Relaxed surfaces of Ni28In8N8Ga3Mg (Pm)

Miller indices refer to the conventional cell with roughly a = 7.6 Å, b = 7.5 Å, c = 9.8 Å, beta = 101.2°. A slab's termination, or an adsorbate's site, needn't be the most stable one. Unless it was free, the lattice is the bulk crystal's, which may come from another functional.

A (001) slab (6 Ga, 16 In, 2 Mg, 16 N and 56 Ni atoms), relaxed in r2SCAN with the first 40 atoms held:
96
Lattice="7.5113 0 0 0 7.6567 0 0 0 31.7838" pbc="T T F"
Ni 1.907 1.827 13.035
Ni 5.604 1.827 13.035
In 0 3.882 13.033
Ni 1.924 5.841 13.036
Ni 5.587 5.841 13.036
Ga 3.756 0.004 13.12
Ga 3.756 3.833 13.098
Ga 0 7.609 13.066
Ni 1.877 0.007 14.857
Ni 5.634 0.007 14.857
Ni 0 1.901 14.883
N 1.876 1.919 14.936
Ni 3.756 1.926 14.868
N 5.635 1.919 14.936
Ni 1.922 3.832 14.87
Ni 5.589 3.832 14.87
N 1.879 5.748 14.938
Ni 3.756 5.741 14.879
N 5.632 5.748 14.938
Ni 0 5.774 14.907
In 3.756 0.008 16.846
In 0 0.014 16.859
Ni 1.881 1.918 16.862
Ni 5.63 1.918 16.862
In 0 3.826 16.854
In 3.756 3.831 16.865
Ni 1.879 5.749 16.855
Ni 5.632 5.749 16.855
Ni 1.88 0.006 18.803
Ni 5.631 0.006 18.803
Ni 0 1.923 18.825
N 1.873 1.928 18.818
Ni 3.756 1.912 18.799
N 5.639 1.928 18.818
Ni 1.876 3.834 18.81
Ni 5.635 3.834 18.81
Ni 0 5.745 18.777
N 1.874 5.74 18.804
N 5.637 5.74 18.804
Ni 3.756 5.756 18.781
In 3.756 1.926 6.95
In 0 1.918 6.951
In 0 5.739 6.962
In 3.756 5.73 6.95
Ni 1.867 3.832 7.336
Ni 5.645 3.832 7.336
Ni 1.885 7.653 7.306
Ni 5.626 7.653 7.306
Ni 3.756 0.01 9.129
N 1.874 7.647 9.141
N 5.637 7.647 9.141
Ni 0 7.655 9.116
Ni 1.884 1.913 9.156
Ni 5.628 1.913 9.156
Ni 0 3.832 9.193
N 1.872 3.837 9.172
Ni 3.756 3.82 9.156
N 5.64 3.837 9.172
Ni 1.879 5.744 9.163
Ni 5.633 5.744 9.163
In 0 1.868 11.023
Mg 0 5.796 11.004
In 3.756 5.759 11.048
In 3.756 1.901 11.053
Ni 1.916 3.834 11.096
Ni 5.595 3.834 11.096
Ni 1.878 7.651 11.067
Ni 5.633 7.651 11.067
Ni 1.917 1.923 20.743
Ni 5.594 1.923 20.743
Mg 0 3.869 20.687
In 3.756 3.859 20.73
Ni 1.871 5.743 20.732
Ni 5.64 5.743 20.732
In 0 7.631 20.704
In 3.756 7.639 20.733
Ni 1.917 3.9 22.684
Ni 5.594 3.9 22.684
Ga 0 5.702 22.737
Ni 1.907 7.61 22.677
Ni 5.604 7.61 22.677
Ga 3.756 1.926 22.769
In 0 1.966 22.754
Ga 3.756 5.75 22.848
Ni 3.756 0.051 24.447
Ni 1.986 1.923 24.431
Ni 5.526 1.923 24.431
Ni 1.84 5.753 24.387
Ni 5.672 5.753 24.387
Ni 0 7.578 24.444
Ni 3.756 3.796 24.465
Ni 0 3.923 24.486
N 1.874 0.008 24.576
N 5.637 0.008 24.576
N 1.878 3.839 24.586
N 5.633 3.839 24.586

A (001) slab (6 Ga, 16 In, 2 Mg, 16 N and 56 Ni atoms), relaxed in r2SCAN with the first 36 atoms held:
96
Lattice="7.5113 0 0 0 7.6567 0 0 0 31.8374" pbc="T T F"
Ni 1.879 0.001 13.022
Ni 5.632 0.001 13.022
In 0 1.923 13.026
In 3.756 1.917 13.012
Ni 1.881 3.826 13.029
Ni 5.63 3.826 13.029
In 0 5.734 13.02
In 3.756 5.739 13.032
Ni 3.756 0.007 14.948
Ni 0 7.653 14.944
Ni 1.88 1.914 14.969
Ni 5.631 1.914 14.969
Ni 0 3.831 14.991
N 1.873 3.836 14.984
Ni 3.756 3.821 14.966
N 5.639 3.836 14.984
Ni 1.876 5.742 14.977
Ni 5.635 5.742 14.977
N 1.874 7.648 14.97
N 5.637 7.648 14.97
Mg 0 5.794 16.846
In 0 1.869 16.868
In 3.756 1.903 16.897
Ni 1.916 3.828 16.914
Ni 5.596 3.828 16.914
In 3.756 5.755 16.894
Ni 1.883 7.654 16.897
Ni 5.629 7.654 16.897
Ni 1.907 1.827 18.877
Ni 5.604 1.827 18.877
Ga 3.756 3.833 18.94
In 0 3.882 18.875
Ni 1.924 5.841 18.878
Ni 5.587 5.841 18.878
Ga 0 7.609 18.908
Ga 3.756 0.004 18.962
In 0 3.738 6.888
In 3.756 3.762 6.948
Mg 0 0.109 7.031
In 3.756 0.054 6.966
Ni 2.116 5.7 7.529
Ni 5.395 5.7 7.529
Ni 1.932 1.955 7.611
Ni 5.579 1.955 7.611
In 0 5.745 9.087
Ni 1.913 0.024 9.21
Ni 5.599 0.024 9.21
Ga 0 1.915 9.192
Ga 3.756 1.922 9.26
Ni 1.922 3.818 9.262
Ni 5.589 3.818 9.262
Ga 3.756 5.735 9.28
Ni 1.868 1.91 10.964
Ni 5.643 1.91 10.964
Ni 1.911 5.749 11.017
Ni 5.6 5.749 11.017
Ni 0 0.025 11.101
N 1.875 0.001 11.087
Ni 3.756 0.012 11.081
N 5.637 0.001 11.087
Ni 0 3.806 11.108
N 1.874 3.829 11.116
Ni 3.756 3.815 11.109
N 5.638 3.829 11.116
Ni 1.873 0.006 20.707
Ni 5.638 0.006 20.707
Ni 0 1.887 20.713
Ni 3.756 1.931 20.704
Ni 1.933 3.832 20.716
Ni 5.578 3.832 20.716
Ni 3.756 5.735 20.716
Ni 0 5.785 20.741
N 1.876 1.918 20.775
N 5.635 1.918 20.775
N 1.88 5.749 20.781
N 5.632 5.749 20.781
In 3.756 0.005 22.683
Ni 1.877 1.918 22.688
Ni 5.634 1.918 22.688
In 0 3.829 22.67
Ni 1.877 5.746 22.691
Ni 5.634 5.746 22.691
In 0 0.007 22.766
In 3.756 3.832 22.772
Ni 1.936 0.004 24.575
Ni 5.575 0.004 24.575
N 1.878 1.918 24.649
Ni 3.756 1.856 24.562
N 5.634 1.918 24.649
Ni 0 1.98 24.56
Ni 1.814 3.832 24.571
Ni 5.698 3.832 24.571
Ni 0 5.683 24.558
Ni 3.756 5.811 24.563
N 1.877 5.746 24.651
N 5.634 5.746 24.651

A (100) slab (6 Ga, 16 In, 2 Mg, 16 N and 56 Ni atoms), relaxed in r2SCAN with the first 40 atoms held:
96
Lattice="7.5113 0 0 0 9.8623 0 0 0 28.9858" pbc="T T F"
In 0 6.456 11.635
In 3.756 6.433 11.673
Ni 1.907 4.476 11.982
Ni 5.604 4.476 11.982
N 1.876 2.629 12.439
N 5.635 2.629 12.439
Ni 0 2.677 12.412
Ni 3.756 2.696 12.433
Ni 1.881 0.738 12.812
Ni 5.63 0.738 12.812
Ni 0 8.676 13.197
N 1.873 8.684 13.2
Ni 3.756 8.699 13.181
N 5.639 8.684 13.2
Ni 1.916 6.79 13.565
Ni 5.596 6.79 13.565
Ga 3.756 4.803 13.963
In 0 4.876 13.998
Ni 1.922 3.063 14.304
Ni 5.589 3.063 14.304
In 0 1.116 14.682
In 3.756 1.105 14.689
Ni 1.876 9.06 15.068
Ni 5.635 9.06 15.068
Mg 0 7.237 15.481
In 3.756 7.182 15.452
Ni 1.924 5.252 15.921
Ni 5.587 5.252 15.921
Ni 0 3.403 16.216
N 1.879 3.368 16.197
Ni 3.756 3.424 16.179
N 5.632 3.368 16.197
Ni 1.879 1.487 16.569
Ni 5.632 1.487 16.569
N 1.874 9.436 16.937
N 5.637 9.436 16.937
Ni 0 9.463 16.937
Ni 3.756 9.461 16.948
Ni 1.883 7.546 17.316
Ni 5.629 7.546 17.316
In 0 8.998 6.957
In 3.756 9.421 7.075
In 3.756 5.543 7.708
Ni 2.057 7.554 7.696
Ni 5.454 7.554 7.696
Mg 0 5.659 7.819
Ni 3.756 1.854 8.618
N 1.87 1.932 8.666
N 5.641 1.932 8.666
Ni 0 1.973 8.674
Ni 1.929 3.772 8.678
Ni 5.582 3.772 8.678
Ni 1.801 0.058 8.909
Ni 5.711 0.058 8.909
N 1.88 8.011 9.445
N 5.632 8.011 9.445
Ni 0 7.963 9.477
Ni 3.756 8.004 9.577
Ni 1.867 6.077 9.753
Ni 5.645 6.077 9.753
Ga 0 4.093 10.131
Ga 3.756 4.06 10.206
Ni 1.874 2.22 10.581
Ni 5.637 2.22 10.581
In 0 0.367 10.897
In 3.756 0.393 10.888
Ni 1.888 8.334 11.326
Ni 5.623 8.334 11.326
Ga 0 5.484 17.61
Ga 3.756 5.428 17.691
Ni 1.883 3.643 18.078
Ni 5.628 3.643 18.078
In 3.756 1.819 18.512
In 0 1.86 18.558
Ni 1.865 9.774 18.839
Ni 5.646 9.774 18.839
Ni 1.844 5.844 19.078
Ni 5.667 5.844 19.078
In 0 7.826 19.211
In 3.756 7.799 19.219
Ni 3.756 4.138 19.931
N 1.878 4.142 20.134
N 5.633 4.142 20.134
Ni 0 4.277 20.09
Ni 1.912 2.191 20.311
Ni 5.599 2.191 20.311
Ni 0 0.229 20.672
N 1.874 0.32 20.731
Ni 3.756 0.254 20.69
N 5.637 0.32 20.731
Ni 1.914 8.333 21.06
Ni 5.598 8.333 21.06
Ni 2.087 5.527 21.394
Ni 5.424 5.527 21.394
In 0 6.772 22.026
Ga 3.756 7.05 21.959
